Relaxed structures: WSSe on ZnPS3

In the stack, the two sheets are strained by up to about 3% to share a cell.

The stack (P8S37Se13W13Zn8), relaxed in r2SCAN+rVV10:
79
Lattice="11.7793 0 0 -5.8896 10.2012 0 0 0 23.9743" pbc="T T F"
S 1.951 0.001 6.994
S 7.841 0.002 6.995
S 4.91 1.694 6.994
S 10.8 1.694 6.994
S 1.966 3.41 6.994
S 7.854 3.41 6.994
S -0.994 5.102 6.993
S 4.897 5.102 6.993
S 1.965 6.794 6.993
S 7.855 6.794 6.995
S -0.98 8.511 6.994
S 4.91 8.511 6.994
P 5.886 0.002 7.503
P 11.777 0.001 7.503
P 2.943 5.103 7.502
P 8.832 5.101 7.503
Zn 2.942 1.7 8.599
Zn 8.833 1.702 8.6
Zn -0.003 3.401 8.598
Zn 5.887 3.402 8.599
Zn -0.002 6.802 8.598
Zn 5.887 6.802 8.599
Zn -2.947 8.503 8.599
Zn 2.943 8.502 8.598
P 5.885 0.003 9.696
P 11.777 0.001 9.697
P 2.944 5.103 9.694
P 8.831 5.1 9.696
S 3.93 0.001 10.209
S 9.821 0.004 10.208
S 0.979 1.693 10.206
S 6.863 1.694 10.211
S 3.923 3.413 10.206
S 9.811 3.406 10.204
S 0.989 5.102 10.199
S 6.878 5.1 10.21
S -1.971 6.791 10.206
S 3.918 6.8 10.202
S 0.97 8.511 10.203
S 6.863 8.51 10.21
Se 5.297 0.432 13.753
Se 8.465 1.217 13.751
Se -0.147 2.002 13.754
Se 3.025 2.784 13.754
Se 6.198 3.57 13.75
Se -2.411 4.359 13.755
Se 0.762 5.14 13.761
Se 3.934 5.919 13.756
Se 7.107 6.71 13.751
Se -1.499 7.497 13.756
Se 1.673 8.277 13.757
Se 4.841 9.061 13.752
Se -3.767 9.849 13.751
W 0.31 0.17 15.443
W 3.482 0.954 15.444
W 6.654 1.74 15.443
W 9.823 2.525 15.444
W 1.215 3.308 15.446
W 4.387 4.091 15.445
W 7.557 4.879 15.444
W -1.05 5.665 15.446
W 2.123 6.447 15.447
W 5.294 7.232 15.443
W -3.314 8.018 15.444
W -0.141 8.802 15.445
W 3.029 9.587 15.444
S 5.294 0.432 16.964
S 8.465 1.217 16.964
S -0.144 2.001 16.965
S 3.028 2.785 16.966
S 6.2 3.571 16.965
S -2.41 4.355 16.965
S 0.763 5.14 16.966
S 3.935 5.924 16.965
S 7.106 6.71 16.965
S -1.502 7.495 16.965
S 1.67 8.279 16.966
S 4.84 9.063 16.964
S -3.767 9.849 16.964
